Relaxed point defects in Ca2CuAlO4 (P4/mmm)

Each is one defect in a periodic cell, named by the atoms that it adds and removes. Nearby atoms may have rearranged, and its site needn't be the most stable one. Unless it was free, the lattice is the bulk crystal's, which may come from another functional.

Al in place of one Cu atom (Al9Ca16Cu7O32, charge +2), loosely relaxed in r2SCAN:
64
Lattice="-7.2474 -7.2474 0 7.2474 -7.2474 0 0 -7.2474 7.6782" pbc="T T T"
Cu -1.808 -12.681 0
Cu 1.903 -9.321 -0.001
Cu -5.43 -9.039 0.001
Cu -1.806 -9.048 0.001
Cu -2.243 -5.353 0.007
Cu 1.796 -5.449 0.002
Cu -1.823 -1.832 0
O 1.811 -12.692 1.566
O -1.769 -12.691 1.788
O 1.85 -9.112 1.774
O 5.437 -9.073 1.802
O -5.438 -9.04 1.794
O -1.79 -9.042 1.793
O 1.779 -5.465 1.772
O -1.918 -5.399 1.751
Ca -3.614 -10.84 2.145
Ca -0.004 -14.507 2.209
Ca 0.023 -10.859 2.228
Ca -0.028 -7.281 2.203
Ca 3.647 -7.302 2.177
Ca -0.046 -3.59 2.195
Ca 3.657 -10.827 2.329
Ca -3.607 -7.247 2.269
Al 1.808 -5.438 3.64
Al -1.822 -12.684 3.734
O 0.004 -16.306 3.85
O -1.811 -14.488 3.844
O 1.809 -14.489 3.845
O -3.638 -12.683 3.785
O -5.438 -10.886 3.811
O -1.808 -10.871 3.804
Al -5.437 -9.066 3.79
O -3.622 -9.056 3.81
Al -1.803 -9.053 3.806
O 0.004 -9.059 3.833
O -1.811 -7.241 3.837
O 1.809 -7.242 3.833
O -0.002 -5.435 3.821
Al -1.803 -16.299 3.875
O -0.003 -12.683 3.858
O 3.607 -12.682 3.894
Al 5.423 -12.683 3.94
O 1.809 -10.886 3.867
O 5.438 -10.87 3.875
Al 1.809 -9.066 3.893
O 3.625 -9.056 3.869
Al 1.806 -12.685 4.044
Ca 0.023 -18.105 5.449
Ca -3.602 -14.492 5.411
Ca -3.584 -10.827 5.353
Ca -0.028 -14.522 5.479
Ca 3.651 -14.548 5.502
Ca -0.046 -10.841 5.486
Ca 3.639 -10.839 5.535
Ca -0.004 -7.261 5.469
O 1.84 -16.36 5.903
O -1.807 -16.291 5.886
O 1.754 -12.714 5.911
O 5.461 -12.692 5.889
O -1.932 -12.65 5.938
O -1.824 -9.073 5.876
O 1.793 -9.042 5.886
O -5.438 -12.689 6.101
Al -4.927 -12.425 7.674

Al in place of one Cu atom (Al9Ca16Cu7O32, charge +1, atomic moments summing to 0.7 μB), loosely relaxed in r2SCAN:
64
Lattice="-7.2474 -7.2474 0 7.2474 -7.2474 0 0 -7.2474 7.6782" pbc="T T T"
Cu -1.813 -9.054 0.001
Cu -2.151 -5.388 0.006
Cu 1.833 -5.419 0.001
Cu 5.382 -5.435 0
Cu -1.811 -1.815 0.001
Cu 1.819 -1.847 0.001
O 1.702 -12.754 1.546
O -1.832 -12.687 1.798
O -5.428 -9.085 1.798
O 1.832 -9.051 1.791
O 5.438 -9.066 1.8
O -1.799 -9.045 1.796
O -1.789 -5.431 1.786
O 1.821 -5.434 1.792
Ca 0 -14.493 2.21
Ca -3.614 -10.861 2.188
Ca -0.01 -10.877 2.223
Ca -3.623 -7.272 2.236
Ca -0.016 -7.266 2.198
Ca 3.641 -7.27 2.199
Ca -0.025 -3.6 2.201
Ca 3.675 -10.809 2.257
Al 1.811 -5.438 3.706
O 0.001 -16.309 3.845
O -1.813 -14.494 3.841
O 1.811 -14.489 3.829
Al -1.819 -12.686 3.83
O 0.004 -12.683 3.837
O 3.606 -12.683 3.8
Al 5.427 -12.686 3.843
O -1.811 -10.87 3.823
O 1.813 -10.886 3.81
Al -5.44 -9.065 3.839
O -3.622 -9.058 3.824
Al -1.803 -9.055 3.816
O 0.001 -9.062 3.836
Al 1.807 -9.065 3.849
O -1.814 -7.247 3.838
O 1.811 -7.242 3.849
O 0.004 -5.435 3.847
Al -1.804 -16.302 3.861
O -3.638 -12.683 3.874
O -5.435 -10.887 3.87
O 5.436 -10.87 3.857
O 3.625 -9.058 3.855
Al 1.81 -12.685 3.975
Ca -3.619 -14.514 5.444
Ca -3.565 -10.811 5.424
Ca -0.01 -18.119 5.454
Ca -0.017 -14.508 5.482
Ca 3.647 -14.516 5.481
Ca -0.024 -10.85 5.479
Ca 3.64 -10.861 5.492
Ca 0.003 -7.248 5.469
O -1.816 -16.293 5.884
O 1.82 -16.301 5.885
O -1.799 -12.678 5.899
O 1.804 -12.682 5.888
O 5.397 -12.688 5.88
O -1.822 -9.065 5.881
O 1.805 -9.085 5.881
O -5.533 -12.766 6.128
Cu 1.854 -16.49 7.677
Al -4.961 -12.354 7.677
